Relaxed surfaces of LaCa5GeSbN2 (Pmmm)

Miller indices refer to the conventional cell with roughly a = 6.8 Å, b = 6.8 Å, c = 4.9 Å. A slab's termination, or an adsorbate's site, needn't be the most stable one. Unless it was free, the lattice is the bulk crystal's, which may come from another functional.

A (010) slab (10 Ca, 2 Ge, 2 La, 4 N and 2 Sb atoms), relaxed in r2SCAN with the first 8 atoms held:
20
Lattice="4.9119 0 0 0 6.8434 0 0 0 29.3516" pbc="T T F"
Sb 0 0 12.951
Ca 0 3.422 12.951
N 2.456 3.422 12.951
Ca 2.456 1.802 14.676
Ca 2.456 5.042 14.676
La 0 0 16.379
N 2.456 0 16.379
Ge 0 3.422 16.379
Ca 2.456 2.359 8.353
N 2.456 0.276 9.447
La 0 6.702 9.381
Ge 0 3.35 9.746
Ca 2.456 4.932 11.117
Ca 2.456 1.647 11.398
Ca 2.456 4.876 17.882
Ca 2.456 1.61 18.348
Ca 0 3.316 19.708
N 2.456 3.576 19.783
Sb 0 6.743 19.784
Ca 2.456 5.353 21.076

A (120) slab (40 Ca, 8 Ge, 8 La, 16 N and 8 Sb atoms), relaxed in r2SCAN with the first 26 atoms held:
80
Lattice="9.8239 0 0 0 15.3078 0 0 0 27.8996" pbc="T T F"
Ca 0 1.524 12.417
N 2.456 1.524 12.417
Ca 4.912 1.524 12.417
N 7.368 1.524 12.417
Ge 0 9.178 12.417
Ge 4.912 9.178 12.417
Ca 2.456 6.967 13.215
Ca 7.368 6.967 13.215
Ca 2.456 14.611 13.234
Ca 7.368 14.611 13.234
Sb 0 4.583 13.95
Sb 4.912 4.583 13.95
La 0 12.237 13.95
N 2.456 12.237 13.95
La 4.912 12.237 13.95
N 7.368 12.237 13.95
Ca 2.456 2.2 14.685
Ca 7.368 2.2 14.685
Ca 2.456 9.864 14.666
Ca 7.368 9.864 14.666
Ca 0 7.643 15.482
N 2.456 7.643 15.482
Ca 4.912 7.643 15.482
N 7.368 7.643 15.482
Ge 0 15.297 15.482
Ge 4.912 15.297 15.482
La 0.139 0.501 7.866
Sb 9.823 7.411 7.946
N 1.988 15.198 8.104
Ca 7.609 4.935 8.643
Ca 2.203 4.955 8.634
Ca 7.26 12.833 8.835
Ca 2.474 13.078 8.821
Ca 0.032 10.514 9.13
N 2.455 10.787 9.434
N 7.278 10.751 9.422
Ge 0 3.038 9.681
Ge 4.983 3.289 9.699
Ca 4.85 10.663 9.661
Ca 2.818 1.059 9.926
Ca 2.305 8.435 9.924
Ca 7.504 8.425 9.911
Ca 7.214 1.068 10.164
N 2.475 6.108 10.746
N 7.364 6.116 10.768
Sb 9.65 13.739 10.762
Sb 4.941 13.768 10.861
La 4.909 6.041 10.957
La 0.003 6.152 10.956
Ca 2.437 3.733 11.675
Ca 7.387 3.792 11.716
Ca 2.315 11.277 11.662
Ca 7.465 11.252 11.68
Ca 2.475 5.375 16.184
Ca 7.349 5.434 16.225
Ca 2.553 13.223 16.219
Ca 7.227 13.198 16.238
La 4.915 3.015 16.943
La 9.821 3.126 16.943
Sb 0.029 10.707 17.038
N 2.452 3.051 17.132
Sb 4.738 10.736 17.137
N 7.387 3.059 17.154
Ca 2.302 8.099 17.735
Ca 2.592 0.742 17.989
Ca 7.217 0.732 17.975
Ca 7.73 8.108 17.973
Ge 0.071 5.877 18.2
Ge 4.912 6.129 18.219
Ca 9.762 13.812 18.238
N 2.366 13.724 18.478
N 7.367 13.688 18.465
Ca 4.944 13.96 18.77
Ca 7.386 11.396 19.079
Ca 2.348 11.641 19.065
Ca 2.697 4.231 19.256
Ca 7.115 4.212 19.266
N 6.9 9.277 19.795
Sb 4.911 1.756 19.954
La 5.051 8.666 20.034

A (010) slab (10 Ca, 2 Ge, 2 La, 4 N and 2 Sb atoms), relaxed in r2SCAN with the first 10 atoms held:
20
Lattice="4.9119 0 0 0 6.8434 0 0 0 27.6482" pbc="T T F"
Sb 0 0 11.248
Ca 0 3.422 11.248
N 2.456 3.422 11.248
Ca 2.456 1.802 12.972
Ca 2.456 5.042 12.972
La 0 0 14.676
N 2.456 0 14.676
Ge 0 3.422 14.676
Ca 2.456 1.802 16.379
Ca 2.456 5.042 16.379
La 0 0 7.528
N 2.456 0 7.966
Ge 0 3.422 8.163
Ca 2.456 1.76 9.439
Ca 2.456 5.083 9.439
Ca 0 3.422 17.973
N 2.456 3.422 18.219
Sb 0 0 18.255
Ca 2.456 1.795 19.796
Ca 2.456 5.048 19.796

A (001) slab (15 Ca, 3 Ge, 3 La, 6 N and 3 Sb atoms), relaxed in r2SCAN with the first 10 atoms held:
30
Lattice="6.8434 0 0 0 6.8558 0 0 0 27.9198" pbc="T T F"
N 0 0 12.732
Ca 1.802 1.703 12.732
Ca 5.042 1.703 12.732
N 3.422 3.428 12.732
Ca 1.802 5.152 12.732
Ca 5.042 5.152 12.732
La 0 0 15.188
Ge 3.422 0 15.188
Sb 0 3.428 15.188
Ca 3.422 3.428 15.188
Ca 1.769 1.711 7.821
Ca 5.075 1.711 7.821
Ca 1.769 5.144 7.821
Ca 5.075 5.144 7.821
N 0 0 7.937
N 3.422 3.428 7.894
La 0 0 10.25
Ge 3.422 0 10.163
Sb 0 3.428 10.204
Ca 3.422 3.428 10.27
N 3.422 3.428 17.625
N 0 0 17.746
Ca 1.783 1.73 17.654
Ca 5.06 1.73 17.654
Ca 1.783 5.125 17.654
Ca 5.06 5.125 17.654
Ge 3.422 0 19.687
Sb 0 3.428 19.892
Ca 3.422 3.428 20.046
La 0 0 20.06

A (100) slab (10 Ca, 2 Ge, 2 La, 4 N and 2 Sb atoms), relaxed in r2SCAN with the first 8 atoms held:
20
Lattice="4.9119 0 0 0 6.8558 0 0 0 29.3267" pbc="T T F"
La 0 0 12.862
N 2.456 0 12.862
Sb 0 3.428 12.862
Ca 2.456 1.703 14.663
Ca 2.456 5.152 14.663
Ge 0 0 16.283
Ca 0 3.428 16.283
N 2.456 3.428 16.283
Ca 2.456 1.393 8.215
N 2.456 3.31 9.428
Ca 0 3.546 9.378
Ge 0 0.252 9.682
Ca 2.456 5.369 10.685
Ca 2.456 1.924 11.265
Ca 2.456 5.239 17.774
Ca 2.456 1.811 17.975
Sb 0 3.475 19.636
La 0 0.111 19.66
N 2.456 6.573 19.745
Ca 2.456 4.735 21.044

A (110) slab (15 Ca, 3 Ge, 3 La, 6 N and 3 Sb atoms), relaxed in r2SCAN with the first 10 atoms held:
30
Lattice="4.9119 0 0 0 9.6868 0 0 0 27.8769" pbc="T T F"
Ca 0 4.826 12.735
N 2.456 4.826 12.735
Ca 2.456 7.191 12.663
La 0 9.669 12.735
N 2.456 9.669 12.735
Ca 2.456 2.461 12.807
Ca 2.456 4.75 15.1
Ca 2.456 0.05 15.214
Ge 0 2.4 15.157
Sb 0 7.243 15.157
Ca 2.456 2.275 7.659
La 0 4.801 7.814
Ca 0 9.652 7.906
N 2.456 4.832 7.962
N 2.456 9.659 7.975
Ca 2.456 7.315 8.163
Sb 0 2.427 10.247
Ge 0 7.217 10.162
Ca 2.456 0.032 10.272
Ca 2.456 4.801 10.357
Ca 2.456 2.323 17.613
La 0 4.742 17.579
N 2.456 4.818 17.618
Ca 0 9.671 17.604
N 2.456 9.652 17.599
Ca 2.456 7.277 17.652
Ge 0 7.166 19.591
Sb 0 2.363 19.869
Ca 2.456 9.624 19.974
Ca 2.456 4.855 20.061
